Relaxed structures: R-3c NdAlO3(10-11) on P63mc BeO(10-10)

2 cells of NdAlO3(10-11) on 4 of BeO(10-10), with [1-210] along [1-210]; the film is strained by +1.1% and −4.2% in the plane and +0.7% along its normal. The learned potential PET-MAD placed the film on the substrate, for up to three pairs of terminations. DFT then relaxed up to 6 Å on each side of the interface, with the rest of the substrate held and the rest of the film rigid, and the same atoms of each slab alone.

The interface (18 Al, 56 Be, 18 Nd and 110 O atoms), relaxed in r2SCAN+rVV10:
202
Lattice="5.3774 0 0 0 8.7324 0 0 0 50.4" pbc="T T F"
O 2.688 2.743 6.898
O 5.376 2.743 6.898
O 2.688 7.109 6.898
O 5.376 7.109 6.898
Be 2.687 4.226 7.121
Be 5.376 4.226 7.121
Be 2.687 8.592 7.121
Be 5.376 8.592 7.121
Be 1.344 2.197 7.533
Be 4.032 2.197 7.533
Be 1.344 6.563 7.533
Be 4.032 6.563 7.533
O 1.342 0.538 7.598
O 4.031 0.538 7.598
O 1.342 4.905 7.598
O 4.031 4.905 7.598
O 1.343 2.722 9.191
O 4.032 2.722 9.191
Be 1.344 4.351 9.222
Be 4.033 4.351 9.222
O 1.343 7.088 9.191
O 4.032 7.088 9.191
Be 1.344 8.717 9.222
Be 4.033 8.717 9.222
O 0 0.537 9.949
O 2.689 0.537 9.949
Be 0 2.193 9.943
Be 2.688 2.193 9.943
O 0 4.903 9.949
O 2.689 4.903 9.949
Be 0 6.559 9.943
Be 2.688 6.559 9.943
Be 0 0 11.504
Be 2.689 0 11.504
O 0 2.716 11.504
O 2.689 2.716 11.504
Be 0 4.366 11.504
Be 2.689 4.366 11.504
O 0 7.082 11.504
O 2.689 7.082 11.504
O 1.344 0.533 12.28
O 4.033 0.533 12.28
Be 1.344 2.183 12.28
Be 4.033 2.183 12.28
O 1.344 4.899 12.28
O 4.033 4.899 12.28
Be 1.344 6.549 12.28
Be 4.033 6.549 12.28
Be 1.344 0 13.832
Be 4.033 0 13.832
O 1.344 2.716 13.832
O 4.033 2.716 13.832
Be 1.344 4.366 13.832
Be 4.033 4.366 13.832
O 1.344 7.082 13.832
O 4.033 7.082 13.832
O 0 0.533 14.608
O 2.689 0.533 14.608
Be 0 2.183 14.608
Be 2.689 2.183 14.608
O 0 4.899 14.608
O 2.689 4.899 14.608
Be 0 6.549 14.608
Be 2.689 6.549 14.608
Be 0 0 16.161
Be 2.689 0 16.161
O 0 2.716 16.161
O 2.689 2.716 16.161
Be 0 4.366 16.161
Be 2.689 4.366 16.161
O 0 7.082 16.161
O 2.689 7.082 16.161
O 1.344 0.533 16.937
O 4.033 0.533 16.937
Be 1.344 2.183 16.937
Be 4.033 2.183 16.937
O 1.344 4.899 16.937
O 4.033 4.899 16.937
Be 1.344 6.549 16.937
Be 4.033 6.549 16.937
Be 1.353 0.007 18.513
Be 4.032 0.019 18.508
O 1.343 2.718 18.509
O 4.026 2.708 18.528
Be 1.359 4.37 18.475
Be 4.016 4.357 18.474
O 1.364 7.08 18.497
O 4.034 7.091 18.478
O 5.371 4.902 19.176
Be 5.366 6.562 19.214
O 0.003 0.543 19.26
O 2.692 0.533 19.276
Be 0.021 2.156 19.267
Be 2.654 2.159 19.291
O 2.692 4.891 19.256
Be 2.729 6.54 19.256
Be 5.36 4.374 20.672
O 0.013 7.094 20.762
Be 0.02 0.004 20.905
O 2.657 2.708 20.945
O 5.37 2.726 20.92
Be 2.687 4.357 20.885
O 2.739 7.073 20.881
Be 2.686 8.729 20.945
Be 1.356 6.477 21.239
Be 4.015 2.02 21.286
O 1.285 4.959 21.432
O 4.076 4.909 21.48
O 1.345 0.476 21.582
O 4.045 0.557 21.582
Be 4.122 6.533 21.645
Be 1.316 1.994 21.826
O 4.605 6.752 23.221
Nd 5.347 4.462 23.391
O 1.113 2.328 23.513
O 2.34 4.638 23.801
Al 2.415 3.025 24.618
Al 5.253 7.321 24.678
O 4.105 3.639 25.3
O 1.309 8.114 25.272
Nd 5.27 1.528 25.565
O 2.847 1.558 25.631
O 0.136 5.822 25.589
Nd 2.605 5.91 25.564
O 4.031 7.979 25.765
O 1.307 3.546 25.944
Al 2.537 0.049 26.584
Al 5.237 4.372 26.702
O 1.06 0.821 27.558
O 3.752 5.182 27.559
O 2.264 7.316 27.723
Nd 2.563 2.909 27.818
O 4.936 2.922 27.763
Nd 5.248 7.322 27.828
O 3.758 0.638 27.989
O 1.045 5.047 28.012
Al 2.517 5.867 28.849
Al 5.207 1.495 28.86
O 1.29 2.322 29.761
O 3.978 6.689 29.761
Nd 2.546 0.024 29.965
O 0.03 0.092 30.042
Nd 5.234 4.391 29.965
O 2.718 4.459 30.042
O 3.967 2.21 30.084
O 1.278 6.577 30.084
Al 2.55 2.924 31.052
Al 5.239 7.29 31.052
O 1.137 3.638 32.025
O 3.825 8.004 32.025
O 2.385 1.388 32.062
Nd 5.245 1.458 32.142
Nd 2.556 5.824 32.142
O 5.073 5.754 32.062
O 3.811 3.523 32.346
O 1.122 7.889 32.346
Al 5.239 4.364 33.235
Al 2.55 8.73 33.235
O 3.978 0.837 34.127
O 1.29 5.203 34.127
Nd 2.546 2.905 34.331
Nd 5.234 7.272 34.331
O 1.278 0.725 34.449
O 0.03 2.974 34.407
O 3.967 5.091 34.449
O 2.718 7.34 34.407
Al 5.239 1.438 35.418
Al 2.55 5.805 35.418
O 3.825 2.153 36.391
O 2.385 4.269 36.428
O 1.137 6.519 36.391
O 5.073 8.635 36.428
Nd 5.245 4.339 36.508
Nd 2.556 8.705 36.508
O 1.122 2.038 36.712
O 3.811 6.404 36.712
Al 2.55 2.883 37.626
Al 5.247 7.24 37.639
O 1.33 8.024 38.503
O 3.951 3.722 38.577
O 2.75 1.462 38.745
Nd 5.22 1.465 38.692
Nd 2.525 5.789 38.692
O 1.267 3.6 38.839
O 0.024 5.824 38.803
O 4.003 7.971 38.889
Al 2.537 8.73 39.795
Al 5.23 4.349 39.929
O 1.056 0.706 40.603
O 5.028 2.824 40.895
Nd 2.539 2.868 40.917
O 3.795 5.131 40.896
O 2.361 7.307 40.918
Nd 5.18 7.273 40.986
O 1.113 5.034 41.136
O 3.722 0.708 41.232
Al 0.073 1.403 41.943
Al 2.484 5.814 41.858
O 1.538 2.071 42.812
O 0.031 8.607 42.961
Nd 2.505 8.659 43.219
O 2.669 6.445 43.418

The strained slab of R-3c NdAlO3(10-11) alone (18 Al, 18 Nd and 54 O atoms), relaxed in r2SCAN+rVV10:
90
Lattice="5.3774 0 0 0 8.7324 0 0 0 33.6" pbc="T T F"
Nd 4.877 4.252 6.757
O 4.779 6.456 6.881
O 2.56 4.246 6.985
O 0.689 2.295 7.293
Al 2.179 2.894 8.079
Al 5.318 7.25 8.278
O 1.327 8.164 8.77
O 4.17 3.795 8.9
O 2.81 1.579 9.141
Nd 2.644 5.8 9.07
Nd 5.162 1.513 9.228
O 4.023 7.963 9.26
O 0.269 5.92 9.372
O 1.419 3.679 9.482
Al 2.516 0.015 10.098
Al 5.29 4.397 10.279
O 1.098 0.791 11.147
O 3.759 5.163 11.135
O 2.289 7.258 11.205
O 4.98 2.905 11.299
Nd 2.577 2.918 11.378
Nd 5.258 7.304 11.387
O 3.778 0.635 11.511
O 1.063 4.998 11.643
Al 5.229 1.487 12.428
Al 2.531 5.858 12.407
O 1.301 2.323 13.325
O 3.99 6.69 13.325
Nd 2.557 0.025 13.529
Nd 5.246 4.392 13.529
O 0.041 0.094 13.606
O 3.978 2.211 13.647
O 2.73 4.46 13.606
O 1.29 6.577 13.647
Al 2.562 2.925 14.616
Al 5.25 7.291 14.616
O 2.396 1.389 15.626
O 1.148 3.639 15.589
O 5.085 5.755 15.626
O 3.837 8.005 15.589
Nd 5.256 1.459 15.706
Nd 2.567 5.825 15.706
O 3.822 3.524 15.91
O 1.134 7.89 15.91
Al 5.25 4.365 16.799
Al 2.562 8.732 16.799
O 3.99 0.838 17.691
O 1.301 5.204 17.691
Nd 2.557 2.906 17.895
Nd 5.246 7.273 17.895
O 1.29 0.726 18.013
O 0.041 2.974 17.971
O 3.978 5.092 18.013
O 2.73 7.341 17.971
Al 5.25 1.439 18.982
Al 2.562 5.806 18.982
O 3.837 2.154 19.954
O 2.396 4.27 19.992
O 1.148 6.52 19.954
O 5.085 8.636 19.992
Nd 5.256 4.34 20.072
Nd 2.567 8.706 20.072
O 1.134 2.039 20.276
O 3.822 6.405 20.276
Al 2.562 2.884 21.19
Al 5.258 7.241 21.203
O 3.962 3.723 22.141
O 1.341 8.025 22.067
O 2.761 1.463 22.308
Nd 5.231 1.466 22.256
Nd 2.537 5.79 22.256
O 1.278 3.601 22.403
O 0.036 5.825 22.367
O 4.014 7.971 22.453
Al 2.549 8.731 23.359
Al 5.241 4.35 23.493
O 1.067 0.707 24.166
O 5.039 2.825 24.459
Nd 2.55 2.869 24.481
O 3.807 5.132 24.46
O 2.373 7.308 24.482
Nd 5.191 7.274 24.55
O 1.124 5.035 24.7
O 3.734 0.709 24.796
Al 2.495 5.815 25.422
Al 0.085 1.403 25.507
O 1.549 2.072 26.375
O 0.043 8.608 26.525
Nd 2.517 8.66 26.783
O 2.68 6.446 26.982
